Relaxed structures from a DFT study of a free-standing (-111) film of 5 cation layers cut from monoclinic (P21/c) HfO2; with 1 HF taken up on each face per 44 Å² cell

They can include metastable forms, forms that only their symmetry keeps from distorting, and reference structures, such as a clean host or a free molecule. Many lattices were held, and may come from another functional. Learned potentials proposed many of the starting structures, and made any amorphous part.

A film (2 F, 2 H, 20 Hf and 40 O atoms), relaxed in r2SCAN+rVV10:
64
Lattice="6.6928 0 0 3.2212 6.5086 0 0 0 30.9" pbc="T T F"
F 3.946 4.779 7.019
H 8.183 4.411 7.204
O 8.322 4.246 8.139
O 5.554 3.456 8.704
O 0.227 0.252 8.816
Hf 3.641 4.469 8.902
O 3.34 2.398 9.127
O 7.146 6.496 9.251
Hf 5.342 1.541 9.372
Hf 2.038 0.908 9.621
Hf 7.014 4.479 9.739
O 7.32 2.343 10.194
O 5.103 5.387 10.294
O 8.962 4.695 10.571
O 5.107 1.779 11.33
O 2.345 1.098 11.684
O 6.817 4.227 11.912
Hf 7.052 2.037 12.243
O 0.186 0.016 12.431
Hf 5.321 5.597 12.475
Hf 8.799 4.948 12.577
O 4.014 4.038 12.676
Hf 3.825 2.027 12.929
O 7.302 6.357 13.226
O 1.87 2.939 13.414
O 5.735 2.231 13.791
O 5.143 5.929 14.476
O 9.04 5.187 14.842
O 3.596 1.792 15.047
Hf 7.072 6.101 15.353
Hf 2.106 3.204 15.633
O 6.875 4.089 15.571
O 7.496 1.627 15.836
Hf 5.573 2.522 15.801
Hf 3.845 6.119 16.046
O 4.085 3.926 16.391
O 5.341 0.524 16.568
O 5.769 6.3 16.927
O 1.929 3.49 17.64
O 5.824 2.76 17.991
O 3.616 5.876 18.178
Hf 3.858 3.686 18.516
Hf 5.598 0.761 18.765
O 3.67 1.68 18.773
Hf 2.363 0.089 18.937
O 7.502 5.711 18.958
Hf 7.302 3.694 19.21
O 0.88 1.493 19.546
O 5.358 4.602 19.72
O 2.532 3.996 20.076
O 5.453 1.018 20.778
O 2.573 0.294 21.116
O 7.095 3.387 21.319
Hf 0.693 1.23 21.708
O 4.289 3.245 21.955
Hf 2.371 4.158 22.042
Hf 5.664 4.799 21.992
O 3.752 5.736 22.203
Hf 4.113 1.226 22.25
O 7.597 5.632 22.554
O 2.198 2.181 22.791
O 5.941 1.496 23.311
H 5.996 2.36 23.761
F 5.748 4.246 23.881

A film (2 F, 2 H, 20 Hf and 40 O atoms), relaxed in r2SCAN+rVV10:
64
Lattice="6.6928 0 0 3.2212 6.5086 0 0 0 31" pbc="T T F"
F 3.95 4.757 7.01
H 8.19 4.394 7.2
O 8.329 4.232 8.135
O 5.562 3.439 8.698
O 0.235 0.229 8.813
Hf 3.649 4.449 8.895
O 3.349 2.373 9.106
O 7.159 6.475 9.262
Hf 5.351 1.523 9.366
Hf 2.047 0.888 9.616
Hf 7.022 4.457 9.737
O 7.327 2.322 10.184
O 5.113 5.366 10.292
O 8.975 4.656 10.57
O 5.113 1.782 11.323
O 2.354 1.089 11.677
O 6.824 4.207 11.91
Hf 7.062 2.02 12.236
O 3.414 6.505 12.392
Hf 5.33 5.584 12.47
Hf 8.808 4.934 12.572
O 4.032 4.026 12.708
Hf 3.835 2.009 12.924
O 7.307 6.343 13.209
O 1.88 2.924 13.409
O 5.752 2.17 13.793
O 5.143 5.987 14.462
O 9.045 5.203 14.828
O 3.602 1.786 15.048
Hf 7.08 6.102 15.344
O 6.873 4.08 15.481
Hf 2.111 3.211 15.614
Hf 5.577 2.526 15.792
O 0.824 1.64 15.9
Hf 3.846 6.123 16.038
O 4.086 3.939 16.348
O 5.349 0.527 16.57
O 5.787 6.206 16.93
O 1.913 3.626 17.601
O 5.825 2.82 17.968
O 3.611 5.908 18.181
Hf 3.863 3.724 18.476
O 3.649 1.694 18.568
Hf 5.581 0.812 18.764
Hf 2.354 0.141 18.914
O 7.532 5.765 19.081
Hf 7.299 3.732 19.187
O 0.849 1.549 19.499
O 5.354 4.645 19.713
O 2.569 3.806 20.059
O 5.347 1.38 20.746
O 2.633 0.45 21.031
O 7.078 3.505 21.313
Hf 0.705 1.348 21.645
O 3.646 5.834 21.628
Hf 5.637 4.982 21.909
Hf 2.372 4.258 21.977
Hf 4.093 1.32 22.283
O 4.358 3.469 22.394
O 7.637 5.698 22.519
O 2.211 2.286 22.707
O 6.007 1.406 23.29
F 5.329 6.089 23.57
H 6.263 0.796 23.99

A film (2 F, 2 H, 20 Hf and 40 O atoms), relaxed in r2SCAN+rVV10:
64
Lattice="6.6928 0 0 3.2212 6.5086 0 0 0 30.5" pbc="T T F"
H 8.129 4.941 7.015
F 5.586 6.154 7.434
O 8.385 4.328 7.712
O 5.487 3.448 8.299
O 0.06 0.037 8.487
O 3.339 2.266 8.612
Hf 3.605 4.416 8.721
Hf 5.325 1.477 9.03
Hf 2.06 0.753 9.096
Hf 6.995 4.386 9.359
O 7.271 6.409 9.374
O 7.312 2.229 9.693
O 5.065 5.285 9.973
O 2.352 4.356 10.259
O 5.127 1.926 10.948
O 2.343 1.088 11.292
O 6.85 4.185 11.505
Hf 7.091 2.001 11.821
O 3.387 6.477 11.929
Hf 5.345 5.592 12.086
Hf 8.811 4.918 12.244
O 4.049 4.039 12.433
Hf 3.832 2.011 12.533
O 7.309 6.334 12.825
O 1.872 2.912 13.041
O 5.782 2.111 13.404
O 5.135 6.026 14.073
O 9.044 5.199 14.44
O 3.611 1.798 14.661
Hf 7.073 6.118 14.963
O 6.872 4.095 15.108
Hf 2.116 3.206 15.238
Hf 5.584 2.529 15.391
O 0.819 1.648 15.518
Hf 3.849 6.132 15.654
O 4.091 3.942 15.982
O 5.346 0.527 16.172
O 5.779 6.268 16.537
O 1.927 3.554 17.234
O 5.826 2.787 17.588
O 3.621 5.9 17.789
Hf 3.862 3.712 18.112
O 3.665 1.703 18.343
Hf 5.6 0.788 18.364
Hf 2.365 0.112 18.544
O 7.507 5.741 18.587
Hf 7.304 3.721 18.811
O 0.882 1.523 19.145
O 5.359 4.622 19.324
O 2.538 4.002 19.678
O 5.45 1.064 20.375
O 2.575 0.323 20.715
O 7.098 3.418 20.923
Hf 0.693 1.261 21.307
O 4.291 3.277 21.571
Hf 2.373 4.185 21.641
Hf 5.667 4.828 21.594
O 3.752 5.766 21.794
Hf 4.115 1.255 21.853
O 7.601 5.663 22.153
O 2.199 2.208 22.391
O 5.944 1.524 22.912
H 5.998 2.389 23.361
F 5.756 4.281 23.485
